Relaxed structures from a DFT study of W at the coincidence interface of Cu(111) with β-Si3N4(0001)

They can include metastable forms and reference structures, such as a clean host or a free molecule. Learned potentials proposed many of the starting structures, and made any amorphous part.

A slab (Cu59N32Si24W), relaxed in r2SCAN with the first 23 atoms held:
116
Lattice="7.5849 0 0 -3.7924 6.5687 0 0 0 37.65" pbc="T T F"
N 2.398 0.211 15.464
N 6.218 1.977 15.464
Si 0.215 2.674 15.516
N 0.006 4.386 15.549
N 2.779 4.402 15.464
Si -1.581 5.061 15.516
Si 1.384 5.423 15.516
Si 2.376 1.151 16.909
Si 5.415 1.488 16.909
N 1.024 2.183 16.947
N 3.798 2.197 16.91
Si 3.604 3.951 16.909
N -2.411 4.607 16.947
N 1.406 6.37 16.947
Cu 0.073 2.856 18.585
Cu -1.353 5.094 18.585
Cu 1.298 5.21 18.585
Cu 3.698 0.677 18.944
Cu 5.165 2.87 18.944
Cu 2.532 3.043 18.944
Cu 1.276 0.68 18.962
Cu 6.373 0.77 18.962
Cu 3.747 5.14 18.962
N 0.006 4.386 6.497
N 2.367 0.26 6.713
N 6.191 1.925 6.713
N 2.837 4.405 6.713
Si -0.025 2.709 6.967
Si 1.473 5.197 6.967
Si -1.43 5.251 6.967
Si 2.404 1.184 8.117
Si 5.373 1.495 8.117
Si 3.619 3.911 8.117
N 3.798 2.196 8.158
N 1.031 2.269 8.219
N -2.34 4.557 8.219
N 1.327 6.332 8.219
N 2.35 0.248 9.641
N 6.21 1.916 9.641
N 0.006 4.386 9.645
N 2.835 4.426 9.641
Si 0.184 2.659 9.695
Si -1.579 5.095 9.696
Si 1.412 5.404 9.696
Si 2.412 1.17 11.101
Si 5.38 1.509 11.101
N 1.013 2.193 11.132
N 3.798 2.197 11.112
Si 3.603 3.911 11.101
N -2.397 4.61 11.132
N 1.402 6.355 11.132
N 2.387 0.226 12.564
N 6.211 1.96 12.564
Si 0.203 2.672 12.588
N 0.006 4.386 12.59
N 2.797 4.404 12.564
Si -1.577 5.072 12.589
Si 1.392 5.414 12.589
Si 2.409 1.169 14.017
Si 5.383 1.508 14.017
N 1.011 2.185 14.038
N 3.798 2.196 14.043
Si 3.603 3.913 14.017
N -2.403 4.616 14.038
N 1.41 6.357 14.038
Cu -0.001 4.386 20.653
Cu -1.223 2.212 20.944
Cu 1.256 2.21 20.922
Cu -2.521 4.382 20.93
Cu 2.488 4.413 20.94
Cu -1.272 6.525 20.936
Cu 1.252 6.566 20.928
Cu 0.001 0.007 20.981
Cu 3.793 2.196 20.958
Cu -0.01 1.475 23.008
Cu 2.508 1.458 22.975
Cu 5.053 1.47 22.994
Cu -1.262 3.669 22.959
Cu 1.231 3.669 22.956
Cu 3.772 3.667 22.992
Cu -2.539 5.844 23.008
Cu -0.013 5.832 22.961
Cu 2.51 5.849 23.002
Cu 3.77 0.741 25.035
Cu -0.02 2.937 25.048
Cu 2.499 2.927 25.034
Cu 5.038 2.938 25.041
Cu -1.284 5.118 25.049
Cu 1.238 5.121 25.047
Cu 1.232 0.741 25.063
Cu 6.3 0.737 25.065
Cu 3.773 5.124 25.062
Cu 2.497 0.016 27.096
Cu 5.03 0.011 27.121
Cu 1.236 2.199 27.104
Cu 3.77 2.203 27.096
Cu 6.301 2.214 27.102
Cu -0.031 4.39 27.114
Cu 2.501 4.397 27.111
Cu 5.041 4.394 27.113
Cu 7.541 0.004 27.166
Cu 2.495 1.469 29.138
Cu 5.056 1.49 29.145
Cu 3.792 3.675 29.142
Cu -0.033 1.507 29.193
Cu 1.197 3.649 29.171
Cu -1.278 3.672 29.201
Cu -2.528 5.838 29.19
Cu -0.06 5.827 29.17
W 2.456 5.824 29.393
Cu 1.277 0.77 31.145
Cu 3.801 0.773 31.123
Cu 4.995 2.912 31.148
Cu 2.543 2.954 31.119
Cu 6.338 0.794 31.317
Cu 3.844 5.134 31.311

A slab (Cu60N32Si24W, net moment 2 μB), relaxed in r2SCAN with the first 23 atoms held:
117
Lattice="7.5849 0 0 -3.7924 6.5687 0 0 0 37.65" pbc="T T F"
N 2.398 0.211 15.464
N 6.218 1.977 15.464
Si 0.215 2.674 15.516
N 0.006 4.386 15.549
N 2.779 4.402 15.464
Si -1.581 5.061 15.516
Si 1.384 5.423 15.516
Si 2.376 1.151 16.909
Si 5.415 1.488 16.909
N 1.024 2.183 16.947
N 3.798 2.197 16.91
Si 3.604 3.951 16.909
N -2.411 4.607 16.947
N 1.406 6.37 16.947
Cu 0.073 2.856 18.585
Cu -1.353 5.094 18.585
Cu 1.298 5.21 18.585
Cu 3.698 0.677 18.944
Cu 5.165 2.87 18.944
Cu 2.532 3.043 18.944
Cu 1.276 0.68 18.962
Cu 6.373 0.77 18.962
Cu 3.747 5.14 18.962
W 7.371 0.296 6.14
N 0.118 4.446 6.498
Si 0.339 2.671 6.668
Si 1.548 5.562 6.669
N 1.951 0.101 6.8
N 3.109 4.833 6.788
N 6.402 1.817 6.864
Si -1.312 5.13 7.074
N 3.764 2.203 7.996
Si 2.348 1.179 8.131
Si 3.662 3.945 8.129
Si 5.335 1.508 8.19
N 1.098 2.352 8.239
N 1.24 6.369 8.231
N -2.235 4.388 8.28
N 2.333 0.229 9.633
N 6.215 1.929 9.65
N 2.863 4.453 9.619
Si 0.202 2.68 9.663
N 0.029 4.396 9.692
Si -1.548 5.063 9.738
Si 1.415 5.418 9.659
Si 2.401 1.17 11.097
Si 5.388 1.502 11.109
N 1.006 2.189 11.124
N 3.798 2.192 11.065
Si 3.603 3.912 11.096
N 1.418 6.352 11.125
N -2.397 4.604 11.154
N 2.391 0.227 12.56
N 6.208 1.965 12.567
Si 0.204 2.672 12.583
N 0.007 4.387 12.598
N 2.795 4.395 12.557
Si -1.573 5.073 12.603
Si 1.393 5.413 12.581
Si 2.409 1.17 14.017
Si 5.384 1.505 14.019
N 1.009 2.183 14.035
N 3.799 2.196 14.034
Si 3.601 3.912 14.017
N -2.407 4.619 14.042
N 1.414 6.355 14.034
Cu 0.005 4.387 20.654
Cu -1.215 2.215 20.94
Cu 1.266 2.21 20.926
Cu -2.512 4.383 20.927
Cu 2.494 4.416 20.94
Cu -1.267 6.528 20.94
Cu 1.258 6.567 20.927
Cu 0.004 0.008 20.981
Cu 3.797 2.197 20.958
Cu 0.001 1.477 23.006
Cu 2.521 1.46 22.987
Cu 5.066 1.471 22.989
Cu -1.251 3.67 22.96
Cu 1.244 3.67 22.956
Cu 3.782 3.669 22.988
Cu -2.528 5.843 23.007
Cu -0.002 5.832 22.959
Cu 2.52 5.85 23.005
Cu 3.791 0.737 25.037
Cu -0.003 2.937 25.049
Cu 2.515 2.931 25.035
Cu 5.053 2.938 25.036
Cu 1.252 5.121 25.049
Cu 1.253 0.742 25.061
Cu 6.318 0.737 25.062
Cu -1.266 5.117 25.051
Cu 3.789 5.125 25.061
Cu 2.518 0.012 27.103
Cu 5.046 0.011 27.11
Cu 7.574 0.013 27.141
Cu -1.273 2.205 27.1
Cu 1.252 2.206 27.111
Cu 3.781 2.203 27.096
Cu -2.536 4.395 27.112
Cu -0.011 4.392 27.124
Cu 2.516 4.394 27.1
Cu 2.496 1.465 29.137
Cu 5.059 1.467 29.137
Cu 3.776 3.685 29.137
Cu -0.017 1.512 29.185
Cu -1.264 3.674 29.186
Cu 1.234 3.676 29.188
Cu -2.513 5.839 29.184
Cu -0.016 5.836 29.186
Cu 2.482 5.835 29.186
Cu 1.247 0.746 31.134
Cu 6.307 0.743 31.135
Cu 3.778 0.787 31.123
Cu 2.552 2.912 31.123
Cu 5.004 2.912 31.122
Cu 3.78 5.127 31.135

A slab (Cu59N32Si24W, net moment 2 μB), relaxed in r2SCAN with the first 23 atoms held:
116
Lattice="7.5849 0 0 -3.7924 6.5687 0 0 0 37.65" pbc="T T F"
N 2.398 0.211 15.464
N 6.218 1.977 15.464
Si 0.215 2.674 15.516
N 0.006 4.386 15.549
N 2.779 4.402 15.464
Si -1.581 5.061 15.516
Si 1.384 5.423 15.516
Si 2.376 1.151 16.909
Si 5.415 1.488 16.909
N 1.024 2.183 16.947
N 3.798 2.197 16.91
Si 3.604 3.951 16.909
N -2.411 4.607 16.947
N 1.406 6.37 16.947
Cu 0.073 2.856 18.585
Cu -1.353 5.094 18.585
Cu 1.298 5.21 18.585
Cu 3.698 0.677 18.944
Cu 5.165 2.87 18.944
Cu 2.532 3.043 18.944
Cu 1.276 0.68 18.962
Cu 6.373 0.77 18.962
Cu 3.747 5.14 18.962
W 7.37 0.296 6.141
N 0.117 4.447 6.498
Si 0.337 2.672 6.668
Si 1.547 5.562 6.67
N 1.949 0.101 6.801
N 3.107 4.833 6.789
N 6.4 1.817 6.865
Si -1.313 5.13 7.074
N 3.763 2.203 7.997
Si 2.346 1.179 8.131
Si 3.661 3.946 8.13
Si 5.334 1.508 8.19
N 1.097 2.352 8.24
N 1.239 6.369 8.232
N -2.236 4.388 8.281
N 2.332 0.23 9.633
N 2.862 4.453 9.619
N 6.214 1.929 9.65
Si 0.201 2.681 9.664
N 0.028 4.396 9.692
Si -1.549 5.064 9.738
Si 1.414 5.418 9.66
Si 2.4 1.17 11.097
Si 5.388 1.502 11.109
N 1.005 2.189 11.124
N 3.797 2.192 11.065
Si 3.602 3.913 11.096
N 1.417 6.352 11.125
N -2.397 4.604 11.154
N 2.391 0.227 12.56
N 6.207 1.965 12.567
Si 0.204 2.672 12.583
N 0.007 4.387 12.598
N 2.795 4.395 12.557
Si -1.574 5.073 12.603
Si 1.393 5.414 12.581
Si 2.408 1.17 14.017
Si 5.384 1.506 14.019
N 1.009 2.183 14.035
N 3.799 2.196 14.034
Si 3.601 3.912 14.017
N -2.407 4.619 14.042
N 1.414 6.355 14.034
Cu 0.006 4.386 20.653
Cu -1.213 2.213 20.941
Cu 1.268 2.208 20.927
Cu -2.51 4.381 20.926
Cu 2.496 4.415 20.941
Cu -1.265 6.527 20.939
Cu 1.26 6.566 20.927
Cu 0.005 0.007 20.982
Cu 3.797 2.196 20.957
Cu 0.004 1.475 23.009
Cu 2.524 1.458 22.989
Cu 5.069 1.469 22.986
Cu -1.248 3.668 22.957
Cu 1.247 3.668 22.956
Cu 3.785 3.667 22.989
Cu -2.525 5.842 23.005
Cu 0.002 5.829 22.957
Cu 2.521 5.849 23.006
Cu 3.798 0.733 25.035
Cu 2.517 2.929 25.039
Cu 5.059 2.934 25.034
Cu -1.261 5.114 25.04
Cu 1.255 0.74 25.064
Cu 6.322 0.735 25.065
Cu 0.004 2.933 25.052
Cu 1.259 5.117 25.051
Cu 3.791 5.125 25.064
Cu 2.523 0.008 27.087
Cu 5.057 0.004 27.113
Cu -1.263 2.201 27.103
Cu 1.25 2.204 27.127
Cu 3.785 2.201 27.085
Cu -2.53 4.393 27.096
Cu -0.006 4.39 27.112
Cu 2.517 4.397 27.116
Cu 7.569 0.017 27.155
Cu 5.089 1.45 29.127
Cu 2.508 1.463 29.118
Cu 3.784 3.677 29.117
Cu -1.249 3.666 29.158
Cu 1.239 3.674 29.205
Cu -2.515 5.843 29.15
Cu 0 5.829 29.159
Cu -0.031 1.491 29.258
Cu 2.493 5.861 29.263
Cu 1.358 0.677 31.106
Cu 3.814 0.766 31.07
Cu 2.595 2.889 31.112
Cu 5.04 2.896 31.069
Cu 3.901 5.066 31.107
